Relaxed crystal structures

Ca4SnBi4 (Fd-3m), relaxed in r2SCAN:
{"group": "Fd-3m", "origin": 2, "cell": {"a": 13.635}, "sites": [["Ca", "32e", 0.2662, 0.2662, 0.2662], ["Sn", "8a", 0.125, 0.125, 0.125], ["Bi", "16c", 0, 0, 0], ["Bi", "16d", 0.5, 0.5, 0.5]]}

Ca4SnBi4 (P-43n), relaxed in r2SCAN:
{"group": "P-43n", "cell": {"a": 13.533}, "sites": [["Sn", "2a", 0, 0, 0], ["Sn", "6c", 0.25, 0.5, 0], ["Bi", "8e", 0.1226, 0.1226, 0.1226], ["Bi", "24i", 0.1199, 0.3639, 0.3661], ["Ca", "8e", 0.3612, 0.3612, 0.3612], ["Ca", "24i", 0.3605, 0.1257, 0.1008]]}

Ca4SnBi4 (Cmce), relaxed in r2SCAN:
{"group": "Cmce", "cell": {"a": 16.55, "b": 8.367, "c": 8.375}, "sites": [["Sn", "4a", 0, 0, 0], ["Bi", "8f", 0, 0.3703, 0.1297], ["Bi", "8d", 0.2015, 0, 0], ["Ca", "16g", 0.1441, 0.17, 0.3325]]}

Ca4SnBi4 (P3m1), relaxed in r2SCAN:
{"group": "P3m1", "cell": {"a": 4.951, "c": 115.423}, "sites": [["Ca", "1a", 0, 0, 0], ["Ca", "1a", 0, 0, 0.0546], ["Ca", "1a", 0, 0, 0.1096], ["Ca", "1a", 0, 0, 0.1647], ["Ca", "1a", 0, 0, 0.2197], ["Ca", "1a", 0, 0, 0.2747], ["Ca", "1a", 0, 0, 0.3298], ["Ca", "1a", 0, 0, 0.3848], ["Ca", "1a", 0, 0, 0.4396], ["Ca", "1b", "1/3", "2/3", 0.027], ["Ca", "1c", "2/3", "1/3", 0.0821], ["Ca", "1b", "1/3", "2/3", 0.1371], ["Ca", "1c", "2/3", "1/3", 0.1922], ["Ca", "1b", "1/3", "2/3", 0.2472], ["Ca", "1c", "2/3", "1/3", 0.3023], ["Ca", "1b", "1/3", "2/3", 0.3573], ["Ca", "1c", "2/3", "1/3", 0.4124], ["Bi", "1c", "2/3", "1/3", 0.0137], ["Bi", "1c", "2/3", "1/3", 0.0407], ["Bi", "1b", "1/3", "2/3", 0.0687], ["Bi", "1b", "1/3", "2/3", 0.0957], ["Bi", "1c", "2/3", "1/3", 0.1237], ["Bi", "1c", "2/3", "1/3", 0.1507], ["Bi", "1b", "1/3", "2/3", 0.1787], ["Bi", "1b", "1/3", "2/3", 0.2057], ["Bi", "1c", "2/3", "1/3", 0.2337], ["Bi", "1c", "2/3", "1/3", 0.2607], ["Bi", "1b", "1/3", "2/3", 0.2887], ["Bi", "1b", "1/3", "2/3", 0.3157], ["Bi", "1c", "2/3", "1/3", 0.3437], ["Bi", "1c", "2/3", "1/3", 0.3707], ["Bi", "1b", "1/3", "2/3", 0.3987], ["Bi", "1b", "1/3", "2/3", 0.4257], ["Bi", "1c", "2/3", "1/3", 0.4549], ["Sn", "1b", "1/3", "2/3", 0.4671], ["Sn", "1a", 0, 0, 0.4835], ["Bi", "1c", "2/3", "1/3", 0.4957], ["Ca", "1b", "1/3", "2/3", 0.511], ["Ca", "1b", "1/3", "2/3", 0.5657], ["Ca", "1b", "1/3", "2/3", 0.6208], ["Ca", "1b", "1/3", "2/3", 0.6758], ["Ca", "1b", "1/3", "2/3", 0.7309], ["Ca", "1b", "1/3", "2/3", 0.7859], ["Ca", "1b", "1/3", "2/3", 0.841], ["Ca", "1b", "1/3", "2/3", 0.8956], ["Ca", "1c", "2/3", "1/3", 0.5382], ["Ca", "1a", 0, 0, 0.5933], ["Ca", "1c", "2/3", "1/3", 0.6483], ["Ca", "1a", 0, 0, 0.7034], ["Ca", "1c", "2/3", "1/3", 0.7584], ["Ca", "1a", 0, 0, 0.8135], ["Ca", "1c", "2/3", "1/3", 0.8686], ["Bi", "1a", 0, 0, 0.5249], ["Bi", "1a", 0, 0, 0.5519], ["Bi", "1c", "2/3", "1/3", 0.5799], ["Bi", "1c", "2/3", "1/3", 0.6068], ["Bi", "1a", 0, 0, 0.6349], ["Bi", "1a", 0, 0, 0.6618], ["Bi", "1c", "2/3", "1/3", 0.6899], ["Bi", "1c", "2/3", "1/3", 0.7169], ["Bi", "1a", 0, 0, 0.7449], ["Bi", "1a", 0, 0, 0.7719], ["Bi", "1c", "2/3", "1/3", 0.7999], ["Bi", "1c", "2/3", "1/3", 0.8269], ["Bi", "1a", 0, 0, 0.8548], ["Bi", "1a", 0, 0, 0.8818], ["Sn", "1c", "2/3", "1/3", 0.9104], ["Sn", "1a", 0, 0, 0.9195], ["Sn", "1a", 0, 0, 0.9446], ["Sn", "1c", "2/3", "1/3", 0.9508], ["Sn", "1c", "2/3", "1/3", 0.9757], ["Sn", "1b", "1/3", "2/3", 0.9848]]}

Ca4SnBi4 (P3m1), relaxed in r2SCAN:
{"group": "P3m1", "cell": {"a": 4.987, "c": 112.848}, "sites": [["Ca", "1a", 0, 0, 0], ["Ca", "1a", 0, 0, 0.0557], ["Ca", "1a", 0, 0, 0.1118], ["Ca", "1a", 0, 0, 0.1679], ["Ca", "1a", 0, 0, 0.2239], ["Ca", "1a", 0, 0, 0.28], ["Ca", "1a", 0, 0, 0.336], ["Ca", "1a", 0, 0, 0.3921], ["Ca", "1a", 0, 0, 0.4481], ["Ca", "1a", 0, 0, 0.5042], ["Ca", "1a", 0, 0, 0.5602], ["Ca", "1a", 0, 0, 0.6163], ["Ca", "1a", 0, 0, 0.6723], ["Ca", "1a", 0, 0, 0.7284], ["Ca", "1a", 0, 0, 0.7845], ["Ca", "1a", 0, 0, 0.8404], ["Ca", "1b", "1/3", "2/3", 0.0276], ["Ca", "1b", "1/3", "2/3", 0.1399], ["Ca", "1b", "1/3", "2/3", 0.252], ["Ca", "1b", "1/3", "2/3", 0.3641], ["Ca", "1b", "1/3", "2/3", 0.4762], ["Ca", "1b", "1/3", "2/3", 0.5883], ["Ca", "1b", "1/3", "2/3", 0.7004], ["Ca", "1b", "1/3", "2/3", 0.8125], ["Ca", "1c", "2/3", "1/3", 0.0838], ["Ca", "1c", "2/3", "1/3", 0.1959], ["Ca", "1c", "2/3", "1/3", 0.308], ["Ca", "1c", "2/3", "1/3", 0.4201], ["Ca", "1c", "2/3", "1/3", 0.5322], ["Ca", "1c", "2/3", "1/3", 0.6443], ["Ca", "1c", "2/3", "1/3", 0.7564], ["Ca", "1c", "2/3", "1/3", 0.8683], ["Sn", "1a", 0, 0, 0.8924], ["Sn", "1a", 0, 0, 0.9564], ["Sn", "1b", "1/3", "2/3", 0.8825], ["Sn", "1b", "1/3", "2/3", 0.9192], ["Sn", "1b", "1/3", "2/3", 0.9463], ["Sn", "1c", "2/3", "1/3", 0.9087], ["Sn", "1c", "2/3", "1/3", 0.9357], ["Sn", "1c", "2/3", "1/3", 0.9724], ["Bi", "1b", "1/3", "2/3", 0.0701], ["Bi", "1b", "1/3", "2/3", 0.0977], ["Bi", "1b", "1/3", "2/3", 0.1822], ["Bi", "1b", "1/3", "2/3", 0.2097], ["Bi", "1b", "1/3", "2/3", 0.2942], ["Bi", "1b", "1/3", "2/3", 0.3218], ["Bi", "1b", "1/3", "2/3", 0.4063], ["Bi", "1b", "1/3", "2/3", 0.4339], ["Bi", "1b", "1/3", "2/3", 0.5184], ["Bi", "1b", "1/3", "2/3", 0.546], ["Bi", "1b", "1/3", "2/3", 0.6305], ["Bi", "1b", "1/3", "2/3", 0.6581], ["Bi", "1b", "1/3", "2/3", 0.7426], ["Bi", "1b", "1/3", "2/3", 0.7702], ["Bi", "1b", "1/3", "2/3", 0.8551], ["Bi", "1b", "1/3", "2/3", 0.9846], ["Bi", "1c", "2/3", "1/3", 0.0141], ["Bi", "1c", "2/3", "1/3", 0.0417], ["Bi", "1c", "2/3", "1/3", 0.1261], ["Bi", "1c", "2/3", "1/3", 0.1537], ["Bi", "1c", "2/3", "1/3", 0.2382], ["Bi", "1c", "2/3", "1/3", 0.2658], ["Bi", "1c", "2/3", "1/3", 0.3503], ["Bi", "1c", "2/3", "1/3", 0.3779], ["Bi", "1c", "2/3", "1/3", 0.4624], ["Bi", "1c", "2/3", "1/3", 0.49], ["Bi", "1c", "2/3", "1/3", 0.5745], ["Bi", "1c", "2/3", "1/3", 0.602], ["Bi", "1c", "2/3", "1/3", 0.6866], ["Bi", "1c", "2/3", "1/3", 0.7141], ["Bi", "1c", "2/3", "1/3", 0.7986], ["Bi", "1c", "2/3", "1/3", 0.8261]]}

Ca4SnBi4 (Pc), relaxed in r2SCAN:
{"group": "Pc", "cell": {"a": 9.122, "b": 8.807, "c": 7.972, "beta": 108.84}, "sites": [["Ca", "2a", 0, 0.0262, 0], ["Ca", "2a", 0.0858, 0.3793, 0.6847], ["Ca", "2a", 0.5637, 0.0541, 0.2519], ["Ca", "2a", 0.7141, 0.4655, 0.8965], ["Sn", "2a", 0.4252, 0.3892, 0.0712], ["Bi", "2a", 0.3009, 0.1114, 0.8709], ["Bi", "2a", 0.3189, 0.3147, 0.3885], ["Bi", "2a", 0.7617, 0.1989, 0.6392], ["Bi", "2a", 0.9574, 0.2992, 0.2595]]}

Ca4SnBi4 (R3m), relaxed in r2SCAN:
{"group": "R3m", "cell": {"a": 5.023, "c": 82.976}, "sites": [["Ca", "3a", 0, 0, 0], ["Ca", "3a", 0, 0, 0.0755], ["Ca", "3a", 0, 0, 0.1516], ["Ca", "3a", 0, 0, 0.2273], ["Ca", "3a", 0, 0, 0.7042], ["Ca", "3a", 0, 0, 0.4469], ["Ca", "3a", 0, 0, 0.8563], ["Ca", "3a", 0, 0, 0.599], ["Bi", "3a", 0, 0, 0.3524], ["Bi", "3a", 0, 0, 0.3899], ["Bi", "3a", 0, 0, 0.7615], ["Bi", "3a", 0, 0, 0.7989], ["Bi", "3a", 0, 0, 0.5039], ["Bi", "3a", 0, 0, 0.5413], ["Bi", "3a", 0, 0, 0.9137], ["Bi", "3a", 0, 0, 0.6456], ["Sn", "3a", 0, 0, 0.951], ["Sn", "3a", 0, 0, 0.2957]]}

Ca4SnBi4 (P212121), relaxed in r2SCAN:
{"group": "P2_12_12_1", "cell": {"a": 8.863, "b": 9.151, "c": 14.532}, "sites": [["Ca", "4a", 0.0037, 0.1468, 0.1021], ["Ca", "4a", 0.1522, -0.0012, 0.4857], ["Ca", "4a", 0.2215, 0.6507, 0.847], ["Ca", "4a", 0.2721, 0.2769, 0.6742], ["Sn", "4a", 0.0301, 0.5691, 0.6543], ["Bi", "4a", 0.0015, 0.8299, 0.9922], ["Bi", "4a", 0.0006, 0.9592, 0.2904], ["Bi", "4a", 0.1912, 0.9344, 0.712], ["Bi", "4a", 0.1461, 0.3127, 0.9278]]}
